Relaxed structures from a DFT study of CH3CH2CH2C adsorbed on Pt(111)

They can include metastable forms and reference structures, such as a clean host or a free molecule. Learned potentials proposed many of the starting structures, and made any amorphous part.

A slab (C4H7Pt76), relaxed in rev-vdW-DF2 with the first 38 atoms held:
87
Lattice="12.1874 0 0 -6.0937 10.5546 0 0 0 25" pbc="T T F"
Pt 0 0 6
Pt 4.811 0.555 6
Pt 9.622 1.111 6
Pt 2.245 1.667 6
Pt 7.056 2.222 6
Pt -0.321 2.777 6
Pt 4.49 3.333 6
Pt 9.301 3.889 6
Pt 1.924 4.444 6
Pt 6.735 5 6
Pt -0.641 5.555 6
Pt 4.169 6.111 6
Pt -3.207 6.666 6
Pt 1.604 7.222 6
Pt 6.414 7.777 6
Pt -0.962 8.333 6
Pt 3.849 8.888 6
Pt -3.528 9.444 6
Pt 1.283 9.999 6
Pt 3.207 0.37 8.283
Pt 8.018 0.926 8.283
Pt 0.641 1.481 8.283
Pt 5.452 2.037 8.283
Pt 10.263 2.592 8.283
Pt 2.886 3.148 8.283
Pt 7.697 3.703 8.283
Pt 0.321 4.259 8.283
Pt 5.132 4.814 8.283
Pt -2.245 5.37 8.283
Pt 2.566 5.925 8.283
Pt 7.377 6.481 8.283
Pt 0 7.036 8.283
Pt 4.811 7.592 8.283
Pt -2.566 8.147 8.283
Pt 2.245 8.703 8.283
Pt -5.132 9.258 8.283
Pt -0.321 9.814 8.283
Pt 4.49 10.369 8.283
Pt 1.604 0.18 10.539
Pt 11.214 1.291 10.534
Pt 8.66 2.411 10.539
Pt 1.294 2.949 10.535
Pt 6.099 3.513 10.54
Pt -1.276 4.084 10.538
Pt 3.538 4.61 10.54
Pt 8.352 5.197 10.541
Pt 0.97 5.733 10.538
Pt 5.775 6.294 10.535
Pt 3.206 7.401 10.537
Pt -4.164 7.965 10.54
Pt 5.44 9.072 10.538
Pt 6.415 0.732 10.575
Pt 3.869 1.821 10.565
Pt -1.583 6.879 10.567
Pt 0.642 8.521 10.575
Pt -1.913 9.627 10.573
Pt 2.856 10.18 10.567
Pt -0.008 0.012 12.83
Pt 9.629 1.12 12.835
Pt 2.25 1.668 12.838
Pt 7.087 2.279 12.835
Pt -0.312 2.781 12.821
Pt 4.503 3.334 12.839
Pt 9.321 3.905 12.831
Pt 1.936 4.431 12.834
Pt 6.743 5.021 12.829
Pt -0.626 5.561 12.836
Pt 4.187 6.109 12.831
Pt -3.192 6.681 12.838
Pt 1.645 7.176 12.831
Pt 6.413 7.777 12.828
Pt 3.849 8.889 12.834
Pt -3.573 9.446 12.833
Pt 4.794 0.592 12.97
Pt -0.963 8.303 12.974
Pt 1.324 10.014 12.978
C -0.317 9.825 14.119
H 2.421 9.352 15.407
C -0.378 9.835 15.613
H 0.414 7.825 15.786
H -1.436 9.671 15.886
H 5.98 0.296 15.963
C 0.515 8.789 16.314
C 1.98 9.2 16.408
H 2.576 8.427 16.914
H 2.094 10.143 16.965
H 0.107 8.637 17.326

A slab (C4H7Pt76), relaxed in rev-vdW-DF2 with the first 38 atoms held:
87
Lattice="12.1874 0 0 -6.0937 10.5546 0 0 0 25" pbc="T T F"
Pt 0 0 6
Pt 4.811 0.555 6
Pt 9.622 1.111 6
Pt 2.245 1.667 6
Pt 7.056 2.222 6
Pt -0.321 2.777 6
Pt 4.49 3.333 6
Pt 9.301 3.889 6
Pt 1.924 4.444 6
Pt 6.735 5 6
Pt -0.641 5.555 6
Pt 4.169 6.111 6
Pt -3.207 6.666 6
Pt 1.604 7.222 6
Pt 6.414 7.777 6
Pt -0.962 8.333 6
Pt 3.849 8.888 6
Pt -3.528 9.444 6
Pt 1.283 9.999 6
Pt 3.207 0.37 8.283
Pt 8.018 0.926 8.283
Pt 0.641 1.481 8.283
Pt 5.452 2.037 8.283
Pt 10.263 2.592 8.283
Pt 2.886 3.148 8.283
Pt 7.697 3.703 8.283
Pt 0.321 4.259 8.283
Pt 5.132 4.814 8.283
Pt -2.245 5.37 8.283
Pt 2.566 5.925 8.283
Pt 7.377 6.481 8.283
Pt 0 7.036 8.283
Pt 4.811 7.592 8.283
Pt -2.566 8.147 8.283
Pt 2.245 8.703 8.283
Pt -5.132 9.258 8.283
Pt -0.321 9.814 8.283
Pt 4.49 10.369 8.283
Pt 1.611 0.196 10.537
Pt 6.424 0.722 10.54
Pt 11.237 1.309 10.541
Pt 3.857 1.846 10.539
Pt 8.661 2.405 10.535
Pt 6.092 3.513 10.538
Pt -1.279 4.077 10.54
Pt 8.325 5.184 10.54
Pt -1.604 6.846 10.539
Pt -4.181 7.958 10.535
Pt 5.452 9.077 10.539
Pt -1.913 9.615 10.536
Pt 2.892 10.179 10.54
Pt 1.302 2.99 10.566
Pt 3.527 4.633 10.573
Pt 0.972 5.739 10.574
Pt 5.744 6.292 10.565
Pt 3.206 7.398 10.574
Pt 0.662 8.487 10.566
Pt 0.018 0.016 12.83
Pt 4.822 0.543 12.834
Pt 9.628 1.132 12.829
Pt 2.258 1.673 12.835
Pt 7.072 2.222 12.831
Pt -0.308 2.793 12.838
Pt 4.53 3.29 12.832
Pt 9.297 3.889 12.828
Pt 6.734 5.002 12.838
Pt -0.689 5.558 12.834
Pt -3.216 6.678 12.83
Pt 6.42 7.784 12.836
Pt -0.959 8.335 12.839
Pt 3.878 8.944 12.833
Pt -3.521 9.448 12.821
Pt 1.294 10 12.84
Pt 1.918 4.415 12.971
Pt 4.214 6.123 12.967
Pt 1.586 7.258 12.975
C 2.575 5.934 14.112
C 2.58 5.933 15.603
H 4.482 4.933 15.85
H 3.089 3.845 15.852
H 2.937 6.922 15.946
H 1.535 5.831 15.951
C 3.449 4.821 16.22
C 3.42 4.864 17.744
H 2.397 4.729 18.127
H 3.797 5.826 18.123
H 4.045 4.066 18.169

A slab (C4H7Pt76), relaxed in rev-vdW-DF2 with the first 38 atoms held:
87
Lattice="12.1874 0 0 -6.0937 10.5546 0 0 0 25" pbc="T T F"
Pt 0 0 6
Pt 4.811 0.555 6
Pt 9.622 1.111 6
Pt 2.245 1.667 6
Pt 7.056 2.222 6
Pt -0.321 2.777 6
Pt 4.49 3.333 6
Pt 9.301 3.889 6
Pt 1.924 4.444 6
Pt 6.735 5 6
Pt -0.641 5.555 6
Pt 4.169 6.111 6
Pt -3.207 6.666 6
Pt 1.604 7.222 6
Pt 6.414 7.777 6
Pt -0.962 8.333 6
Pt 3.849 8.888 6
Pt -3.528 9.444 6
Pt 1.283 9.999 6
Pt 3.207 0.37 8.283
Pt 8.018 0.926 8.283
Pt 0.641 1.481 8.283
Pt 5.452 2.037 8.283
Pt 10.263 2.592 8.283
Pt 2.886 3.148 8.283
Pt 7.697 3.703 8.283
Pt 0.321 4.259 8.283
Pt 5.132 4.814 8.283
Pt -2.245 5.37 8.283
Pt 2.566 5.925 8.283
Pt 7.377 6.481 8.283
Pt 0 7.036 8.283
Pt 4.811 7.592 8.283
Pt -2.566 8.147 8.283
Pt 2.245 8.703 8.283
Pt -5.132 9.258 8.283
Pt -0.321 9.814 8.283
Pt 4.49 10.369 8.283
Pt 6.403 0.736 10.534
Pt 3.849 1.856 10.539
Pt 8.671 2.393 10.535
Pt 1.288 2.958 10.54
Pt 6.101 3.529 10.537
Pt -1.273 4.055 10.54
Pt 3.541 4.642 10.541
Pt 8.347 5.178 10.537
Pt 0.964 5.738 10.535
Pt -1.605 6.846 10.536
Pt 3.212 7.41 10.539
Pt 0.629 8.517 10.538
Pt 2.886 10.179 10.538
Pt 1.604 0.177 10.574
Pt 11.246 1.266 10.565
Pt 5.793 6.324 10.567
Pt -4.169 7.966 10.575
Pt 5.463 9.072 10.573
Pt -1.956 9.625 10.567
Pt 4.817 0.564 12.835
Pt 9.626 1.113 12.838
Pt 2.276 1.724 12.834
Pt 7.064 2.226 12.82
Pt -0.309 2.779 12.839
Pt 4.509 3.35 12.83
Pt 9.312 3.876 12.833
Pt 1.931 4.466 12.829
Pt 6.749 5.006 12.835
Pt -0.625 5.554 12.83
Pt 4.183 6.126 12.838
Pt -3.167 6.621 12.829
Pt 1.601 7.222 12.827
Pt -0.963 8.334 12.834
Pt 3.802 8.891 12.832
Pt 1.274 10.011 12.829
Pt -0.017 0.037 12.97
Pt 6.412 7.748 12.973
Pt -3.488 9.458 12.977
C -5.13 9.269 14.117
H -2.42 8.654 15.412
C -5.196 9.279 15.611
H 7.685 7.233 15.784
H 5.927 9.163 15.881
H -4.887 10.281 15.964
C -4.356 8.191 16.313
C -2.872 8.527 16.411
H -2.319 7.725 16.921
H -2.712 9.464 16.967
H 7.415 8.058 17.324

A slab (C4H7Pt76), relaxed in rev-vdW-DF2 with the first 38 atoms held:
87
Lattice="12.1874 0 0 -6.0937 10.5546 0 0 0 25" pbc="T T F"
Pt 0 0 6
Pt 4.811 0.555 6
Pt 9.622 1.111 6
Pt 2.245 1.667 6
Pt 7.056 2.222 6
Pt -0.321 2.777 6
Pt 4.49 3.333 6
Pt 9.301 3.889 6
Pt 1.924 4.444 6
Pt 6.735 5 6
Pt -0.641 5.555 6
Pt 4.169 6.111 6
Pt -3.207 6.666 6
Pt 1.604 7.222 6
Pt 6.414 7.777 6
Pt -0.962 8.333 6
Pt 3.849 8.888 6
Pt -3.528 9.444 6
Pt 1.283 9.999 6
Pt 3.207 0.37 8.283
Pt 8.018 0.926 8.283
Pt 0.641 1.481 8.283
Pt 5.452 2.037 8.283
Pt 10.263 2.592 8.283
Pt 2.886 3.148 8.283
Pt 7.697 3.703 8.283
Pt 0.321 4.259 8.283
Pt 5.132 4.814 8.283
Pt -2.245 5.37 8.283
Pt 2.566 5.925 8.283
Pt 7.377 6.481 8.283
Pt 0 7.036 8.283
Pt 4.811 7.592 8.283
Pt -2.566 8.147 8.283
Pt 2.245 8.703 8.283
Pt -5.132 9.258 8.283
Pt -0.321 9.814 8.283
Pt 4.49 10.369 8.283
Pt 1.6 0.184 10.54
Pt 3.854 1.85 10.542
Pt 1.283 2.959 10.532
Pt 3.537 4.623 10.539
Pt 0.96 5.735 10.54
Pt 5.778 6.29 10.532
Pt -1.603 6.847 10.543
Pt 3.21 7.409 10.539
Pt -4.165 7.957 10.54
Pt 0.646 8.518 10.532
Pt 5.453 9.074 10.541
Pt -1.918 9.632 10.542
Pt 6.425 0.751 10.562
Pt 11.212 1.296 10.566
Pt 8.662 2.406 10.564
Pt 6.108 3.504 10.565
Pt -1.295 4.068 10.563
Pt 8.347 5.17 10.562
Pt 2.894 10.199 10.564
Pt 0.013 0.006 12.843
Pt 4.814 0.561 12.844
Pt 2.264 1.669 12.834
Pt -0.262 2.788 12.83
Pt 4.497 3.342 12.844
Pt 1.938 4.457 12.831
Pt 6.712 5.048 12.83
Pt -0.632 5.561 12.841
Pt 4.169 6.116 12.835
Pt -3.207 6.68 12.841
Pt 1.616 7.217 12.831
Pt 6.418 7.795 12.833
Pt -0.964 8.332 12.832
Pt 3.855 8.892 12.838
Pt -3.522 9.452 12.829
Pt 1.267 9.958 12.824
Pt 9.649 1.099 12.968
Pt 7.033 2.223 12.962
Pt 9.32 3.93 12.959
C 8.666 2.422 14.114
H 3.455 10.343 15.4
C 8.643 2.482 15.607
H 7.252 0.829 15.778
H 7.993 3.334 15.877
H 9.662 2.735 15.958
C 8.148 1.198 16.307
C 9.205 0.104 16.401
H 2.713 9.767 16.906
H 10.088 0.451 16.959
H 7.82 1.484 17.319

A slab (C4H7Pt76), relaxed in rev-vdW-DF2 with the first 38 atoms held:
87
Lattice="12.1874 0 0 -6.0937 10.5546 0 0 0 25" pbc="T T F"
Pt 0 0 6
Pt 4.811 0.555 6
Pt 9.622 1.111 6
Pt 2.245 1.667 6
Pt 7.056 2.222 6
Pt -0.321 2.777 6
Pt 4.49 3.333 6
Pt 9.301 3.889 6
Pt 1.924 4.444 6
Pt 6.735 5 6
Pt -0.641 5.555 6
Pt 4.169 6.111 6
Pt -3.207 6.666 6
Pt 1.604 7.222 6
Pt 6.414 7.777 6
Pt -0.962 8.333 6
Pt 3.849 8.888 6
Pt -3.528 9.444 6
Pt 1.283 9.999 6
Pt 3.207 0.37 8.283
Pt 8.018 0.926 8.283
Pt 0.641 1.481 8.283
Pt 5.452 2.037 8.283
Pt 10.263 2.592 8.283
Pt 2.886 3.148 8.283
Pt 7.697 3.703 8.283
Pt 0.321 4.259 8.283
Pt 5.132 4.814 8.283
Pt -2.245 5.37 8.283
Pt 2.566 5.925 8.283
Pt 7.377 6.481 8.283
Pt 0 7.036 8.283
Pt 4.811 7.592 8.283
Pt -2.566 8.147 8.283
Pt 2.245 8.703 8.283
Pt -5.132 9.258 8.283
Pt -0.321 9.814 8.283
Pt 4.49 10.369 8.283
Pt 6.419 0.739 10.542
Pt 3.849 1.849 10.532
Pt 6.102 3.513 10.539
Pt 3.526 4.625 10.54
Pt 8.343 5.18 10.532
Pt 0.962 5.736 10.543
Pt 5.776 6.299 10.54
Pt -1.6 6.846 10.54
Pt 3.211 7.408 10.532
Pt -4.17 7.963 10.542
Pt 0.647 8.52 10.542
Pt -1.929 9.627 10.541
Pt 1.591 0.184 10.565
Pt 11.229 1.294 10.563
Pt 8.672 2.394 10.562
Pt 1.271 2.956 10.562
Pt -1.275 4.059 10.561
Pt 5.459 9.087 10.566
Pt 2.897 10.194 10.563
Pt 4.829 0.558 12.834
Pt 2.303 1.676 12.829
Pt 7.061 2.232 12.844
Pt 4.503 3.346 12.831
Pt 9.276 3.939 12.826
Pt 1.933 4.45 12.841
Pt 6.733 5.006 12.835
Pt -0.642 5.569 12.841
Pt 4.181 6.106 12.83
Pt -3.205 6.686 12.834
Pt 1.602 7.222 12.831
Pt 6.42 7.781 12.843
Pt -0.957 8.341 12.829
Pt 3.836 8.848 12.829
Pt -3.517 9.45 12.845
Pt 1.285 10.004 12.843
Pt 9.596 1.11 12.954
Pt -0.3 2.819 12.954
Pt -6.068 10.538 12.969
C 11.228 1.312 14.106
C 11.217 1.321 15.597
H 9.316 2.327 15.826
H -1.476 3.411 15.832
H 10.857 0.334 15.942
H 0.073 1.423 15.947
C 10.346 2.439 16.202
C 10.366 2.404 17.726
H 9.982 1.446 18.108
H -0.8 2.537 18.115
H 9.741 3.206 18.142
